Relaxed structures from a DFT study of gaseous TiEtCl2; name: dichloro(ethyl)titanium

They can include metastable forms and fragments. An ion may have rearranged or come apart. Learned potentials proposed many of the starting structures.

The neutral form of TiEtCl2 (2 C, 2 Cl, 5 H and 1 Ti atoms, doublet), relaxed in ωB97X-D3(BJ):
10
pbc="F F F"
Ti 0.447 0.554 1.202
C -0.841 -0.361 -0.661
C 0.675 -0.22 -0.669
H -1.343 0.248 -1.412
H -1.188 -1.391 -0.724
H -1.323 -0.002 0.304
H 1.049 0.475 -1.42
H 1.205 -1.17 -0.716
Cl 0.478 2.777 1.267
Cl 0.843 -0.909 2.829

The cation of TiEtCl2 (2 C, 2 Cl, 5 H and 1 Ti atoms, charge +1, singlet), relaxed in ωB97X-D3(BJ):
10
pbc="F F F"
Ti 0.234 0.309 1.268
C -0.795 -0.469 -0.719
C 0.583 0.152 -0.671
H -1.53 0.135 -1.25
H -0.795 -1.501 -1.07
H -1.287 -0.593 0.311
H 0.678 1.121 -1.158
H 1.41 -0.525 -0.886
Cl 1.523 -0.979 2.364
Cl -0.021 2.35 1.812

The anion of TiEtCl2 (2 C, 2 Cl, 5 H and 1 Ti atoms, charge -1, triplet), relaxed in ωB97X-D3(BJ):
10
pbc="F F F"
Ti 0.837 -0.765 1.375
C -1.049 0.401 -0.844
C 0.433 0.345 -0.45
H -1.248 0.958 -1.775
H -1.651 0.872 -0.057
H -1.462 -0.605 -0.98
H 1.019 -0.104 -1.269
H 0.827 1.368 -0.333
Cl -0.89 -1.81 2.585
Cl 3.183 -0.66 1.75
